Relaxed point defects in Ba4Sn3O10 (Cmce)

Each is one defect in a periodic cell, named by the atoms that it adds and removes. Nearby atoms may have rearranged, and its site needn't be the most stable one. Unless it was free, the lattice is the bulk crystal's, which may come from another functional.

Cr in place of one Sn atom (Ba24CrO60Sn17, charge +1, atomic moments summing to 0.9 μB), loosely relaxed in HSE06:
102
Lattice="-8.9747 -6.7122 0 8.9747 -6.7122 0 0 0 13.8413" pbc="T T T"
Cr -8.973 -6.711 0.044
Sn -2.992 -6.711 0.009
Sn 2.994 -6.71 0.007
O -1.272 -1.35 0.433
O 1.273 -1.35 0.432
O -4.361 -8.186 0.535
O -1.646 -8.191 0.545
O 1.648 -8.19 0.548
O 4.362 -8.185 0.535
Ba 0.001 -10.191 1.218
Ba -3.017 -3.56 1.607
Ba 3.02 -3.56 1.608
O 0 -12.953 1.773
Ba -5.991 -6.253 1.907
Ba 5.993 -6.252 1.907
O -2.981 -6.284 2.023
Ba -0.001 -6.265 1.976
O 2.983 -6.285 2.022
O 0.001 -3.727 2.136
Sn 0.001 -1.781 2.085
O -3.061 -10.47 2.238
O 3.063 -10.471 2.239
Sn -3 -8.509 2.155
Sn 3.003 -8.511 2.156
O -1.485 -1.403 3.369
O 1.489 -1.404 3.367
O -1.499 -8.296 3.47
O 1.504 -8.294 3.474
O -4.49 -8.211 3.468
O 4.496 -8.211 3.466
O -2.878 -3.721 4.568
O 2.88 -3.724 4.566
Sn -6.019 -8.477 4.74
Sn 6.022 -8.474 4.742
Sn 0.001 -8.471 4.782
O -5.991 -6.265 4.918
Ba -3 -6.251 4.936
O 0.001 -6.26 4.88
Ba 3.005 -6.253 4.937
O 5.993 -6.262 4.917
Ba 0 -12.96 4.988
O 0.002 -10.422 5.038
Ba -2.993 -10.226 5.328
Ba 2.995 -10.225 5.327
Ba 0.001 -3.526 5.365
O -4.661 -8.215 6.378
O 4.662 -8.217 6.379
O -1.372 -8.107 6.401
O 1.373 -8.107 6.402
O -1.603 -1.454 6.358
O 1.606 -1.454 6.356
Sn -5.982 -6.71 6.929
Sn 5.983 -6.711 6.926
Sn 0 -6.636 6.915
O -1.618 -11.958 7.494
O 1.617 -11.958 7.492
O -4.649 -5.213 7.467
O 4.65 -5.215 7.467
O -1.345 -5.147 7.455
O 1.347 -5.147 7.456
Ba 0.001 -9.891 8.137
Ba -3.013 -3.171 8.533
Ba 3.016 -3.17 8.533
O -6.001 -7.143 8.943
Ba -2.969 -7.143 8.89
O 0 -7.095 8.922
Ba 2.968 -7.145 8.89
O 6.002 -7.141 8.941
Ba 0.001 -0.437 8.886
Sn -6.012 -4.929 9.104
Sn 0 -4.875 9.095
Sn 6.011 -4.926 9.106
O -2.93 -9.674 9.226
O 2.925 -9.677 9.225
O 0.001 -2.919 9.279
O -4.498 -5.188 10.396
O -1.508 -5.195 10.386
O 1.507 -5.196 10.388
O 4.496 -5.189 10.394
O -1.512 -11.937 10.502
O 1.51 -11.94 10.5
O 3.019 -2.952 11.594
O -3.02 -2.949 11.594
Sn -2.995 -4.912 11.7
Sn 2.995 -4.915 11.702
Sn 0 -11.699 11.778
Ba 0.001 -7.166 11.848
O -2.992 -7.145 11.842
O 2.993 -7.147 11.841
Ba -5.992 -7.167 11.937
Ba 5.992 -7.165 11.938
O 0.003 -9.766 12.106
O -0.001 -0.436 12.057
Ba -3.03 -9.864 12.223
Ba 3.03 -9.864 12.223
Ba 0.001 -3.154 12.312
O -4.352 -5.226 13.325
O -1.637 -5.231 13.31
O 1.636 -5.232 13.312
O 4.354 -5.225 13.325
O -1.293 -12.145 13.455
O 1.295 -12.147 13.454

Cr in place of one Sn atom (Ba24CrO60Sn17, atomic moments summing to 1.8 μB), loosely relaxed in HSE06:
102
Lattice="-8.9747 -6.7122 0 8.9747 -6.7122 0 0 0 13.8413" pbc="T T T"
Cr 0.005 -13.419 0
Sn -2.987 -6.703 0.003
Sn 2.99 -6.704 0.005
O -1.308 -1.377 0.438
O -4.345 -8.193 0.53
O -1.635 -8.193 0.538
O 1.636 -8.192 0.537
O 4.347 -8.194 0.532
O 1.319 -1.387 0.453
Ba 0 -10.287 1.46
Ba -2.985 -3.532 1.597
Ba 2.989 -3.537 1.594
O -0.008 -13.002 1.837
Ba -6.015 -6.252 1.9
Ba 6.015 -6.255 1.895
O -2.985 -6.274 2.011
Ba 0.001 -6.267 1.975
O 2.984 -6.273 2.012
Sn 2.989 -8.507 2.149
Sn 0 -1.747 2.065
Sn -2.991 -8.505 2.15
O 0.002 -3.716 2.154
O -2.99 -10.465 2.274
O 2.987 -10.468 2.273
O -1.501 -1.456 3.389
O 1.487 -1.454 3.406
O -4.495 -8.228 3.456
O -1.512 -8.209 3.478
O 1.51 -8.209 3.477
O 4.484 -8.234 3.464
O -2.914 -3.741 4.608
O 2.914 -3.739 4.609
O -0.001 -10.469 4.651
Sn 6.005 -8.488 4.746
Sn -6.006 -8.487 4.75
Sn 0 -8.508 4.767
O -5.992 -6.266 4.918
Ba -2.999 -6.266 4.939
O 0 -6.276 4.912
Ba 3 -6.268 4.937
O 5.988 -6.27 4.916
Ba -0.001 -12.975 4.954
Ba -2.987 -10.238 5.33
Ba 2.988 -10.236 5.325
Ba 0 -3.539 5.336
O -4.65 -8.202 6.384
O -1.353 -8.19 6.391
O 1.354 -8.192 6.391
O 4.654 -8.206 6.387
O -1.616 -1.467 6.361
O 1.619 -1.467 6.369
Sn -5.991 -6.702 6.925
Sn 0.001 -6.703 6.927
Sn 5.992 -6.705 6.924
O -1.619 -11.938 7.477
O 1.616 -11.94 7.488
O -4.652 -5.203 7.464
O -1.354 -5.215 7.458
O 1.357 -5.215 7.456
O 4.649 -5.209 7.465
Ba 0 -9.868 8.507
Ba -2.985 -3.175 8.519
Ba 2.99 -3.171 8.519
O -5.987 -7.142 8.932
Ba -2.995 -7.142 8.911
O 0 -7.133 8.94
Ba 2.996 -7.143 8.907
O 5.996 -7.143 8.931
Ba 0.002 -0.434 8.889
Sn -6.005 -4.924 9.103
Sn 0.003 -4.902 9.079
Sn 6.005 -4.922 9.096
O -2.924 -9.669 9.236
O 2.913 -9.671 9.245
O 0.006 -2.94 9.198
O -1.483 -11.946 10.436
O -4.483 -5.183 10.384
O -1.505 -5.196 10.375
O 1.513 -5.2 10.371
O 4.497 -5.187 10.392
O 1.502 -11.963 10.462
O -2.995 -2.941 11.569
O 2.995 -2.944 11.574
O 0.017 -9.696 11.703
Sn -2.989 -4.902 11.699
Sn 2.994 -4.906 11.698
Sn -0.001 -11.664 11.785
O -2.981 -7.136 11.837
O 2.988 -7.135 11.838
Ba 6.019 -7.155 11.948
Ba 0.002 -7.145 11.875
Ba -6.009 -7.156 11.953
O -0.003 -0.414 12.009
Ba 2.984 -9.873 12.247
Ba -2.988 -9.877 12.26
Ba 0.004 -3.128 12.383
O -4.345 -5.215 13.316
O -1.634 -5.214 13.312
O 1.637 -5.217 13.31
O 4.349 -5.217 13.317
O -1.317 -12.018 13.393
O 1.313 -12.049 13.41

Cr in place of one Sn atom (Ba24CrO60Sn17, charge -1, atomic moments summing to 2.7 μB), relaxed in HSE06:
102
Lattice="-8.9747 -6.7122 0 8.9747 -6.7122 0 0 0 13.8413" pbc="T T T"
Cr 0.001 -13.418 0.003
Sn -2.99 -6.705 0.004
Sn 2.992 -6.705 0.004
O -4.341 -8.197 0.531
O -1.633 -8.196 0.533
O 1.634 -8.196 0.532
O 4.342 -8.197 0.536
O -1.341 -1.44 0.468
O 1.341 -1.44 0.47
Ba 0 -10.341 1.452
Ba -2.964 -3.52 1.587
Ba 2.965 -3.52 1.587
Ba -6.061 -6.268 1.892
Ba 6.06 -6.267 1.893
O -0.001 -13.012 1.969
O -2.976 -6.276 2.009
Ba -0.001 -6.27 1.971
O 2.974 -6.276 2.01
Sn -2.985 -8.51 2.148
Sn 2.983 -8.512 2.149
Sn -0.001 -1.731 2.064
O -0.002 -3.718 2.196
O -2.983 -10.471 2.279
O 2.981 -10.472 2.28
O -1.504 -1.522 3.427
O 1.497 -1.522 3.432
O -4.487 -8.227 3.455
O -1.516 -8.208 3.485
O 1.508 -8.207 3.479
O 4.478 -8.228 3.464
O -2.974 -3.754 4.636
O 2.973 -3.754 4.635
O -0.002 -10.471 4.668
Sn -5.99 -8.499 4.758
Sn -0.001 -8.51 4.769
Sn 5.989 -8.499 4.759
Ba 0 -12.994 4.903
O -5.995 -6.272 4.914
Ba -3.006 -6.274 4.938
O -0.001 -6.271 4.91
Ba 3.004 -6.274 4.939
O 5.993 -6.272 4.915
Ba -2.981 -10.247 5.326
Ba 2.983 -10.246 5.325
Ba 0 -3.524 5.289
O -4.64 -8.195 6.386
O -1.355 -8.187 6.391
O 1.355 -8.188 6.389
O 4.642 -8.195 6.391
O -1.627 -1.48 6.372
O 1.628 -1.481 6.374
Sn -5.997 -6.705 6.923
Sn 0.001 -6.703 6.925
Sn 5.999 -6.705 6.924
O -1.627 -11.929 7.473
O 1.629 -11.93 7.476
O -4.641 -5.216 7.458
O -1.354 -5.219 7.46
O 1.357 -5.22 7.458
O 4.642 -5.217 7.462
Ba -2.981 -3.163 8.524
Ba 2.984 -3.163 8.523
Ba 0.002 -9.885 8.557
O -5.992 -7.138 8.932
Ba -3.001 -7.135 8.909
O 0.002 -7.137 8.939
Ba 3.006 -7.135 8.909
O 5.999 -7.138 8.934
Ba 0.002 -0.416 8.944
Sn -5.987 -4.911 9.089
Sn 0.003 -4.898 9.08
Sn 5.992 -4.91 9.09
O -2.974 -9.655 9.211
O 2.975 -9.655 9.211
O 0.005 -2.938 9.182
O -1.493 -11.883 10.414
O 1.506 -11.889 10.422
O -4.477 -5.184 10.384
O -1.506 -5.201 10.37
O 1.517 -5.202 10.364
O 4.49 -5.186 10.393
O -2.982 -2.938 11.568
O 2.988 -2.94 11.568
O 0.007 -9.692 11.657
Sn -2.982 -4.898 11.699
Sn 2.987 -4.9 11.7
Sn 0.003 -11.679 11.785
O -2.972 -7.133 11.839
O 2.977 -7.134 11.839
Ba 0.002 -7.14 11.878
O 0.001 -0.399 11.878
Ba -6.059 -7.143 11.955
Ba 6.063 -7.142 11.954
Ba -2.964 -9.89 12.262
Ba 2.965 -9.889 12.259
Ba 0.001 -3.07 12.394
O -4.341 -5.216 13.311
O -1.633 -5.213 13.317
O 1.635 -5.214 13.314
O 4.344 -5.216 13.316
O -1.339 -11.971 13.377
O 1.342 -11.974 13.38
